Relaxed point defects in Mg30CoFeO32 (P4/mmm)

Each is one defect in a periodic cell, named by the atoms that it adds and removes. Nearby atoms may have rearranged, and its site needn't be the most stable one. Unless it was free, the lattice is the bulk crystal's, which may come from another functional.

One O vacancy (Co2Fe2Mg60O63, net moment 2 μB), relaxed in r2SCAN+U:
127
Lattice="-8.4141 8.4141 -0.0017 8.4238 8.4238 0 -8.4295 -16.842 -8.4299" pbc="T T T"
O -8.428 -10.53 -8.428
Mg -6.322 -10.527 -8.425
Mg -2.116 -10.522 -8.428
O -10.531 -8.424 -8.429
Mg -8.43 -8.423 -8.426
O -6.323 -8.422 -8.423
Mg -4.214 -8.42 -8.423
O -8.426 -6.316 -8.428
Mg -6.32 -6.316 -8.425
Mg -2.113 -6.318 -8.429
O -6.328 -4.211 -8.43
O -12.635 -4.216 -6.38
O -4.216 -4.211 -6.379
O -8.424 -0.004 -6.362
Mg -6.324 0.002 -6.362
Mg -6.325 -12.627 -6.335
O -6.325 -10.526 -6.316
Mg -10.53 -8.424 -6.327
O -8.428 -8.422 -6.346
Mg -6.317 -8.42 -6.322
O -4.216 -8.421 -6.33
O -10.532 -6.32 -6.317
Mg -8.426 -6.32 -6.322
O -6.322 -6.316 -6.318
Mg -4.212 -6.316 -6.318
O -2.108 -6.312 -6.32
Mg -10.53 -4.214 -6.334
O -8.424 -4.216 -6.321
Mg -6.32 -4.216 -6.336
Mg -2.11 -4.211 -6.333
O -0.006 -4.206 -6.321
Mg -12.629 -2.111 -6.319
O -10.525 -2.113 -6.321
Mg -8.427 -2.108 -6.323
O -6.322 -2.11 -6.322
Mg -4.218 -2.107 -6.321
O -2.111 -2.104 -6.316
Mg -0.006 -2.104 -6.323
Mg -10.517 -0.006 -6.308
O -4.22 -0.001 -6.328
Mg -8.422 2.098 -6.321
O -6.318 2.108 -6.326
Mg -4.216 2.105 -6.323
O -4.214 -6.371 -4.215
O -6.317 -4.218 -4.215
Fe -4.209 -4.216 -4.215
O -2.112 -4.207 -4.215
Mg -0.008 -4.204 -4.215
O -8.425 -2.153 -4.216
Mg -10.514 -2.081 -4.216
Mg -6.329 -2.127 -4.211
Mg -2.105 -2.096 -4.215
O -0.005 -2.132 -4.214
Mg 2.104 -2.09 -4.213
O -4.226 -2.045 -4.215
Mg -12.621 -0.007 -4.216
O -10.534 -0.006 -4.217
Co -8.246 -0.012 -4.223
Mg -4.181 -0.002 -4.216
O -2.12 -0.002 -4.217
Co 0 0 -4.216
O 2.119 0.003 -4.214
O -4.224 2.04 -4.216
Mg -10.511 2.07 -4.218
O -8.421 2.146 -4.218
Mg -6.332 2.113 -4.215
Mg -2.104 2.095 -4.218
O -0.001 2.133 -4.217
Mg 2.105 2.092 -4.215
O -6.312 4.211 -4.216
Fe -4.206 4.211 -4.216
O -2.108 4.206 -4.216
Mg -0.004 4.205 -4.216
O -4.207 6.367 -4.216
O -2.11 -2.105 -2.114
Mg -0.004 -2.103 -2.109
O -4.22 -0.003 -2.105
Mg -2.107 -0.003 -2.103
O -0.002 -0.001 -2.085
Mg 2.106 0.001 -2.11
Mg -8.419 2.096 -2.112
O -6.317 2.108 -2.106
Mg -4.215 2.104 -2.11
O -2.107 2.102 -2.116
Mg 0 2.104 -2.108
O 2.103 2.106 -2.113
Mg 4.213 2.107 -2.112
O -8.419 4.207 -2.11
Mg -6.314 4.21 -2.096
O -4.21 4.207 -2.052
Mg -2.105 4.209 -2.098
O 0 4.207 -2.11
Mg 2.105 4.206 -2.094
O 4.209 4.212 -2.051
O -6.314 6.31 -2.114
Mg -4.204 6.312 -2.113
O -2.1 6.31 -2.112
Mg 0 6.318 -2.111
O 2.104 6.31 -2.106
Mg 4.206 6.315 -2.109
O -4.205 8.417 -2.102
Mg -2.091 8.417 -2.125
O 0.002 8.418 -2.07
Mg 2.095 8.422 -2.077
O -2.097 10.525 -2.113
Mg -2.099 12.626 -2.099
Mg -0.006 0 -0.006
O -0.001 2.106 -0.003
Mg 2.105 2.108 -0.006
Mg -4.208 4.207 -0.001
O -2.097 4.208 -0.001
Mg -0.002 4.21 0
O 2.096 4.211 0
Mg 4.211 4.212 0
Mg -6.312 6.31 -0.007
O -4.209 6.319 -0.001
Mg -2.105 6.316 -0.002
O 4.21 6.324 0
O -6.312 8.416 -0.009
Mg -4.202 8.417 -0.01
O 6.317 8.422 -0.002
O -4.206 10.515 -0.002
Mg -2.102 10.52 -0.003
O 4.213 10.52 0
O -2.092 12.627 -0.001
Mg 0.003 12.628 -0.002
O 0.006 14.732 -0.004
